Relaxed structures: Pm-3m SrTiO3(110) on R-3m Bi2Te3(0001)

4 cells of SrTiO3(110) on 5 of Bi2Te3(0001), with [001] along [10-10]; the film is strained by −0.5% and −2.5% in the plane and +1.0% along its normal. The learned potential PET-MAD placed the film on the substrate, for up to three pairs of terminations. DFT then relaxed up to 6 Å on each side of the interface, with the rest of the substrate held and the rest of the film rigid, and the same atoms of each slab alone.

The strained slab of Pm-3m SrTiO3(110) alone (84 O, 28 Sr and 28 Ti atoms), relaxed in r2SCAN+rVV10:
140
Lattice="0 7.6092 0 -10.983 -3.8046 0 0 0 32" pbc="T T F"
O -8.286 0.621 6.574
O -2.795 0.622 6.574
O -8.286 4.427 6.574
O -2.795 4.426 6.574
O -10.166 -1.281 7.415
O -4.674 -1.281 7.416
O -10.165 2.524 7.416
O -4.674 2.524 7.415
Ti -9.702 -3.183 7.586
Ti -9.702 0.621 7.586
Ti -4.21 0.622 7.586
Ti -4.21 4.426 7.586
Sr -7.145 -1.281 7.67
Sr -7.145 2.524 7.669
Sr -1.653 2.524 7.669
Sr -1.653 6.329 7.669
O -5.992 0.622 8.939
O -0.5 0.622 8.939
O -5.992 4.426 8.939
O -0.5 4.426 8.939
O -8.762 0.62 9.15
O -3.271 0.622 9.15
O -8.762 4.427 9.15
O -3.27 4.425 9.15
O -7.271 -1.281 10.411
Ti -7.166 0.621 10.408
Ti -1.675 0.622 10.408
O -7.273 2.524 10.41
O -1.78 2.524 10.411
Ti -7.166 4.426 10.408
Ti -1.675 4.426 10.408
O -1.781 6.328 10.41
Sr -9.951 -1.281 10.455
Sr -4.459 -1.281 10.454
Sr -9.951 2.524 10.454
Sr -4.459 2.524 10.455
O -5.838 0.622 11.778
O -0.347 0.621 11.778
O -5.839 4.425 11.778
O -0.347 4.426 11.778
O -8.586 0.621 11.853
O -3.095 0.621 11.853
O -8.586 4.426 11.853
O -3.095 4.426 11.853
Ti -9.956 -3.183 13.207
O -9.956 -1.281 13.207
Sr -7.21 -1.281 13.207
O -4.464 -1.281 13.207
Ti -9.956 0.621 13.207
Ti -4.464 0.621 13.207
O -9.956 2.523 13.207
Sr -7.21 2.523 13.207
O -4.464 2.523 13.207
Sr -1.718 2.523 13.207
Ti -4.464 4.426 13.207
Sr -1.718 6.328 13.207
O -8.583 0.621 14.601
O -5.837 0.621 14.601
O -3.091 0.621 14.601
O -0.346 0.621 14.601
O -8.583 4.426 14.601
O -5.837 4.426 14.601
O -3.091 4.426 14.601
O -0.346 4.426 14.601
Sr -9.956 -1.281 15.994
O -7.21 -1.281 15.994
Sr -4.464 -1.281 15.994
Ti -7.21 0.621 15.994
Ti -1.718 0.621 15.994
Sr -9.956 2.523 15.994
O -7.21 2.523 15.994
Sr -4.464 2.523 15.994
O -1.718 2.523 15.994
Ti -7.21 4.426 15.994
Ti -1.718 4.426 15.994
O -1.718 6.328 15.994
O -8.583 0.621 17.388
O -5.837 0.621 17.388
O -3.091 0.621 17.388
O -0.346 0.621 17.388
O -8.583 4.426 17.388
O -5.837 4.426 17.388
O -3.091 4.426 17.388
O -0.346 4.426 17.388
Ti -9.956 -3.183 18.782
O -9.956 -1.281 18.782
Sr -7.21 -1.281 18.782
O -4.464 -1.281 18.782
Ti -9.956 0.621 18.782
Ti -4.464 0.621 18.782
O -9.956 2.523 18.782
Sr -7.21 2.523 18.782
O -4.464 2.523 18.782
Sr -1.718 2.523 18.782
Ti -4.464 4.426 18.782
Sr -1.718 6.328 18.782
O -8.583 0.621 20.176
O -5.837 0.621 20.176
O -3.091 0.621 20.176
O -0.346 0.621 20.176
O -8.583 4.426 20.176
O -5.837 4.426 20.176
O -3.091 4.426 20.176
O -0.346 4.426 20.176
Sr -9.917 -1.282 21.535
Sr -4.426 -1.282 21.535
Sr -9.917 2.523 21.535
Sr -4.426 2.523 21.535
O -7.239 -1.28 21.577
Ti -7.136 0.622 21.581
Ti -1.645 0.622 21.581
O -7.239 2.524 21.577
O -1.748 2.524 21.577
Ti -7.136 4.427 21.581
Ti -1.645 4.427 21.581
O -1.748 6.329 21.577
O -8.717 0.62 22.863
O -3.225 0.62 22.863
O -8.717 4.425 22.863
O -3.225 4.425 22.863
O -5.948 0.623 23.035
O -0.457 0.623 23.035
O -5.948 4.428 23.035
O -0.457 4.428 23.035
Sr -7.104 -1.279 24.313
Sr -7.104 2.526 24.313
Sr -1.612 2.526 24.313
Sr -1.612 6.33 24.313
Ti -9.656 -3.182 24.423
Ti -9.656 0.622 24.423
Ti -4.164 0.622 24.423
Ti -4.164 4.427 24.423
O -10.131 -1.279 24.601
O -4.64 -1.279 24.601
O -10.131 2.526 24.601
O -4.64 2.526 24.601
O -8.241 0.622 25.437
O -2.749 0.622 25.437
O -8.241 4.427 25.437
O -2.749 4.427 25.437
